Relaxed structures: Fm-3m NdSe(100) on P41212 Ti5Si4(001)

5 cells of NdSe(100) on 2 of Ti5Si4(001), with [031] along [110]; the film is strained by +0.3% and +0.3% in the plane and +0.2% along its normal. The learned potential PET-MAD placed the film on the substrate, for up to three pairs of terminations. DFT then relaxed up to 6 Å on each side of the interface, with the rest of the substrate held and the rest of the film rigid, and the same atoms of each slab alone.

The interface (20 Nd, 20 Se, 32 Si and 40 Ti atoms), relaxed in r2SCAN+rVV10:
112
Lattice="6.6787 6.6787 0 -6.6787 6.6787 0 0 0 38.4" pbc="T T F"
Si -1.523 2.876 7.668
Si -1.523 9.555 7.668
Ti -3.345 7.693 7.756
Ti 3.333 7.693 7.756
Si -5.164 5.889 8.048
Si 1.514 5.889 8.048
Ti -0.052 1.047 8.511
Ti -0.052 7.725 8.511
Ti -3.32 4.354 8.575
Ti 3.359 4.354 8.575
Si 1.943 2.44 9.224
Si 1.943 9.119 9.224
Si -1.94 6.331 9.294
Si 4.739 6.331 9.294
Ti -0.025 4.37 9.567
Ti -0.026 11.049 9.567
Ti -2.202 8.864 10.084
Ti 4.477 8.864 10.084
Ti -4.337 6.73 10.524
Ti 2.342 6.73 10.524
Si 0.281 2.024 10.848
Si 0.281 8.703 10.848
Si -2.374 4.701 10.985
Si 4.305 4.701 10.985
Ti 2.358 3.323 11.582
Ti -0.988 6.707 11.633
Ti 5.69 6.707 11.633
Ti 2.358 10.002 11.582
Si 0.943 5.302 12.159
Si 0.943 11.981 12.159
Si -3.032 8.018 12.352
Si 3.647 8.018 12.352
Ti -1.033 3.322 12.717
Ti -1.033 10.001 12.717
Ti 1.143 1.143 13.106
Ti 1.143 7.822 13.106
Ti -3.357 5.646 13.496
Ti 3.322 5.646 13.496
Si 1.32 3.645 13.874
Si 1.36 10.341 13.894
Si -1.379 7.641 14.058
Si 5.299 7.621 14.062
Ti 0.026 5.695 14.571
Ti 0.022 12.357 14.591
Ti -3.385 9.022 14.652
Ti 3.328 9.03 14.697
Si -1.98 4.314 15.223
Si -1.978 10.949 15.199
Si 2.025 6.992 15.347
Si -4.665 6.956 15.371
Ti -0.008 2.331 15.745
Ti 0.066 9.014 15.724
Ti 2.176 4.475 16.126
Ti -4.455 4.496 16.212
Ti 4.325 6.568 16.609
Ti -2.251 6.726 16.566
Si -0.36 4.745 16.869
Si -0.357 11.345 16.881
Si -4.348 8.637 17.014
Si 2.422 8.67 17.138
Ti 1.017 6.621 17.571
Ti -2.373 9.977 17.642
Ti -2.246 3.353 17.695
Ti -5.656 6.559 17.707
Si -0.716 8.266 18.215
Si -0.993 1.212 18.386
Ti 0.699 3.2 18.502
Si 2.784 5.113 18.579
Si -3.454 5.446 18.585
Ti 1.134 10.379 18.698
Ti 5.316 5.349 19.102
Ti -0.814 5.89 19.141
Nd 3.26 7.731 20.177
Nd -5.902 6.495 21.01
Nd -0.819 9.145 21.152
Nd 2.106 3.965 21.289
Nd -2.259 4.835 21.392
Se 1.842 10.223 21.38
Se -0.58 2.424 21.501
Se 0.425 6.426 21.476
Se -3.368 7.81 21.526
Se 4.744 5.299 21.599
Se -6.033 6.417 24.332
Nd -0.691 2.41 24.398
Se 1.955 3.773 24.393
Se -2.055 5.085 24.421
Nd 0.6 6.449 24.414
Nd -3.386 7.772 24.43
Se 3.288 7.767 24.372
Se -0.73 9.111 24.358
Nd 1.951 10.41 24.372
Nd 4.627 5.11 24.453
Se -0.714 2.42 27.369
Nd 1.957 3.757 27.41
Nd -2.05 5.092 27.41
Se 4.629 5.092 27.369
Nd -6.057 6.428 27.41
Se 0.622 6.427 27.369
Se -3.385 7.763 27.369
Nd 3.293 7.764 27.41
Nd -0.714 9.1 27.41
Se 1.958 10.435 27.369
Nd -0.714 2.425 30.281
Nd 4.629 5.096 30.281
Nd 0.621 6.432 30.281
Nd -3.386 7.768 30.281
Nd 1.957 10.439 30.281
Se 1.958 3.76 30.597
Se -2.049 5.096 30.597
Se -6.056 6.431 30.597
Se 3.294 7.767 30.597
Se -0.713 9.103 30.597

The strained slab of Fm-3m NdSe(100) alone (20 Nd and 20 Se atoms), relaxed in r2SCAN+rVV10:
40
Lattice="6.6787 6.6787 0 -6.6787 6.6787 0 0 0 23.04" pbc="T T F"
Se -0.676 2.43 6.904
Se 4.667 5.102 6.904
Se 0.66 6.437 6.904
Se -3.348 7.773 6.904
Se 1.996 10.445 6.905
Nd 1.995 3.766 7.265
Nd -2.011 5.102 7.265
Nd -6.019 6.438 7.265
Nd 3.331 7.773 7.265
Nd -0.676 9.109 7.265
Nd -0.676 2.428 9.964
Nd 4.667 5.099 9.964
Nd 0.66 6.435 9.964
Nd -3.347 7.771 9.965
Nd 1.996 10.442 9.965
Se 1.996 3.764 10.12
Se -2.011 5.099 10.12
Se -6.019 6.435 10.12
Se 3.332 7.771 10.12
Se -0.676 9.107 10.12
Se -0.674 2.424 13.015
Se 4.669 5.095 13.015
Se 0.661 6.431 13.015
Se -3.346 7.766 13.015
Se 1.997 10.438 13.015
Nd 1.996 3.76 13.055
Nd -2.011 5.096 13.055
Nd -6.018 6.431 13.055
Nd 3.332 7.767 13.055
Nd -0.675 9.103 13.055
Nd -0.675 2.428 15.926
Nd 4.668 5.1 15.926
Nd 0.661 6.435 15.926
Nd -3.346 7.771 15.926
Nd 1.996 10.443 15.926
Se 1.997 3.763 16.242
Se -2.01 5.099 16.242
Se -6.017 6.435 16.242
Se 3.333 7.771 16.242
Se -0.674 9.106 16.242

The interface (20 Nd, 20 Se, 32 Si and 40 Ti atoms), relaxed in r2SCAN+rVV10:
112
Lattice="6.6787 6.6787 0 -6.6787 6.6787 0 0 0 38.4" pbc="T T F"
Ti 2.132 4.404 7.565
Ti 2.132 11.082 7.565
Si -0.348 4.856 8.024
Si -0.348 11.535 8.024
Ti -2.399 6.627 8.141
Ti 4.28 6.627 8.141
Si -4.144 8.606 8.342
Si 2.535 8.606 8.342
Ti -2.258 3.427 8.894
Ti -2.258 10.106 8.894
Ti -5.616 6.709 8.996
Ti 1.062 6.709 8.996
Si -0.939 1.372 9.612
Si -0.939 8.051 9.612
Si -3.679 5.273 9.747
Si 3 5.273 9.747
Ti 1.043 3.377 10.007
Ti 1.043 10.056 10.007
Ti -1.138 5.537 10.468
Ti -1.138 12.216 10.468
Ti -3.3 7.701 10.894
Ti 3.379 7.701 10.894
Si -1.327 3.057 11.245
Si -1.327 9.735 11.245
Si -5.309 5.729 11.421
Si 1.37 5.729 11.421
Ti -0.024 0.992 11.972
Ti -0.024 7.671 11.972
Ti -3.312 4.324 12.064
Ti 3.367 4.324 12.064
Si 1.964 2.391 12.567
Si 1.964 9.07 12.567
Si -2 6.374 12.744
Si 4.679 6.374 12.744
Ti -0.017 4.372 13.123
Ti -0.017 11.051 13.123
Ti -2.196 2.196 13.512
Ti -2.196 8.875 13.512
Ti -4.358 6.697 13.904
Ti 2.329 6.713 13.939
Si 0.309 1.999 14.274
Si 0.332 8.685 14.273
Si -2.375 4.719 14.465
Si 4.288 4.723 14.469
Ti 2.337 3.324 14.99
Ti -0.987 6.715 15.046
Ti 2.365 9.993 15.007
Ti 5.687 6.691 15.096
Si 0.932 5.316 15.605
Si 1.003 11.991 15.618
Si -3.051 8.001 15.741
Si 3.637 8.031 15.842
Ti -1.015 3.271 16.128
Ti -0.929 10.013 16.104
Ti 1.131 1.161 16.546
Ti 1.135 7.859 16.558
Ti -3.265 5.609 16.958
Ti 3.266 5.661 16.968
Si 1.334 3.736 17.322
Si -1.401 7.644 17.42
Si 1.47 10.396 17.397
Si 5.247 7.569 17.524
Ti -0.033 5.704 18.02
Ti -3.42 9.065 17.981
Ti 0.062 12.361 17.967
Ti 3.29 8.969 18.28
Si -1.92 10.933 18.491
Si -1.769 4.1 18.669
Si -4.561 7.003 18.788
Ti 0.21 2.126 18.926
Si 1.808 7.086 18.93
Ti -0.104 9.182 18.904
Nd 4.529 6.352 20.517
Nd -4.557 4.81 20.672
Nd -3.322 8.892 21.14
Se 0.51 0.97 21.514
Nd -0.724 3.688 21.525
Se -0.522 10.169 21.513
Nd 0.789 7.477 21.602
Se 3.398 8.926 21.641
Se 2.1 4.827 21.674
Se -2.025 6.303 21.652
Se -4.654 4.902 24.432
Se -3.311 8.903 24.416
Nd 0.68 0.9 24.47
Se -0.628 3.569 24.545
Se 4.714 6.232 24.46
Nd -0.629 10.236 24.482
Nd 2.054 4.904 24.558
Nd -1.989 6.23 24.555
Se 0.693 7.569 24.576
Nd 3.373 8.907 24.558
Se 0.699 0.893 27.482
Nd -0.638 3.565 27.523
Nd -4.645 4.901 27.523
Se 2.034 4.9 27.482
Se -1.973 6.236 27.482
Nd 4.705 6.237 27.523
Nd 0.698 7.573 27.523
Nd -3.309 8.908 27.523
Se 3.37 8.908 27.482
Se -0.637 10.243 27.482
Nd 0.698 0.898 30.394
Nd 2.034 4.905 30.394
Nd -1.974 6.241 30.394
Nd 3.369 8.912 30.394
Nd -0.638 10.248 30.394
Se -0.637 3.569 30.71
Se -4.644 4.904 30.71
Se 4.706 6.24 30.71
Se 0.699 7.576 30.71
Se -3.308 8.912 30.71

The interface (20 Nd, 20 Se, 32 Si and 40 Ti atoms), relaxed in r2SCAN+rVV10:
112
Lattice="6.6787 6.6787 0 -6.6787 6.6787 0 0 0 38.4" pbc="T T F"
Si -5.188 5.889 7.624
Si 1.491 5.889 7.624
Ti -0.103 0.994 7.933
Ti -0.103 7.673 7.933
Ti -3.391 4.314 8.007
Ti 3.288 4.314 8.007
Si 1.992 2.284 8.517
Si 1.992 8.963 8.517
Si -2.076 6.37 8.604
Si 4.603 6.37 8.604
Ti -0.01 4.422 9.14
Ti -0.01 11.101 9.14
Ti -2.178 2.222 9.412
Ti -2.178 8.901 9.412
Ti -4.351 6.715 9.968
Ti 2.328 6.715 9.968
Si 0.287 2.022 10.204
Si 0.287 8.701 10.204
Si -2.38 4.702 10.347
Si 4.299 4.702 10.347
Ti 2.348 3.311 10.927
Ti 2.348 9.99 10.927
Ti -1.004 6.71 10.987
Ti 5.675 6.71 10.987
Si 0.927 5.298 11.562
Si 0.927 11.976 11.562
Si -3.023 8.033 11.722
Si 3.656 8.033 11.722
Ti -1.04 3.318 12.088
Ti -1.04 9.996 12.088
Ti 1.143 1.149 12.488
Ti 1.143 7.827 12.488
Ti -3.357 5.646 12.871
Ti 3.322 5.646 12.871
Si 1.33 3.642 13.249
Si 1.33 10.321 13.249
Si -1.374 7.63 13.42
Si 5.304 7.63 13.42
Ti 0.005 5.676 13.979
Ti -3.36 9.023 14.018
Ti 3.299 9.013 14.048
Ti 0.024 12.369 13.951
Si -1.956 10.962 14.526
Si -2.002 4.309 14.613
Si -4.655 6.957 14.723
Si 1.99 6.951 14.775
Ti 0.015 2.357 15.088
Ti 0.057 8.977 15.151
Ti 2.189 4.47 15.553
Ti 2.186 11.161 15.566
Ti 4.322 6.575 15.933
Ti -2.306 6.702 15.957
Si -0.396 4.766 16.33
Si -0.327 11.389 16.25
Si -4.256 8.609 16.369
Si 2.412 8.583 16.471
Ti -2.256 9.929 16.855
Ti -5.658 6.652 17.024
Ti -2.422 3.443 17.074
Ti 1.107 6.512 17.213
Si -0.942 1.383 17.391
Si -0.849 7.947 17.844
Ti 0.933 3.302 17.862
Si -3.705 5.495 18.02
Ti 1.023 10.107 17.968
Si 3.071 5.078 18.073
Ti 5.629 5.736 18.517
Ti -1.307 5.457 18.744
Ti 3.428 7.549 18.678
Ti -3.28 8.185 18.744
Si -1.225 9.916 19.126
Si -1.249 2.749 19.209
Nd -4.416 6.179 20.927
Nd -0.279 7.776 20.908
Nd 0.993 3.637 21.063
Se 2.389 6.454 21.4
Nd -1.797 11.547 21.45
Se -1.597 5.178 21.457
Se -3.159 8.8 21.488
Nd 3.784 9.133 21.527
Se -0.294 0.801 21.577
Se 1.062 10.317 21.62
Se 1.032 3.645 24.328
Se -0.313 7.663 24.343
Nd -0.298 0.941 24.443
Nd -1.631 4.985 24.411
Se -4.311 6.289 24.38
Nd 2.361 6.35 24.402
Nd -3.006 8.962 24.414
Se 3.716 8.982 24.485
Nd 1.031 10.314 24.499
Se -1.658 11.644 24.456
Se -0.307 0.952 27.392
Nd 1.029 3.623 27.433
Se -1.643 4.959 27.392
Nd -4.314 6.294 27.433
Se 2.364 6.295 27.392
Nd -0.307 7.63 27.433
Se -2.979 8.966 27.392
Nd 3.7 8.966 27.433
Se 1.028 10.302 27.392
Nd -1.642 11.637 27.433
Nd -0.303 0.951 30.304
Nd -1.639 4.959 30.304
Nd 2.368 6.294 30.304
Nd -2.974 8.966 30.304
Nd 1.033 10.302 30.304
Se 1.032 3.624 30.62
Se -4.311 6.295 30.62
Se -0.303 7.631 30.62
Se 3.704 8.967 30.62
Se -1.639 11.638 30.62
